Relaxed crystal structures

SmVO4 (I41/a), relaxed in r2SCAN:
{"group": "I4_1/a", "origin": 2, "cell": {"a": 5.097, "c": 11.502}, "sites": [["Sm", "4a", 0, 0.25, 0.125], ["V", "4b", 0, 0.25, 0.625], ["O", "16f", 0.1377, 0.0007, 0.2956]]}
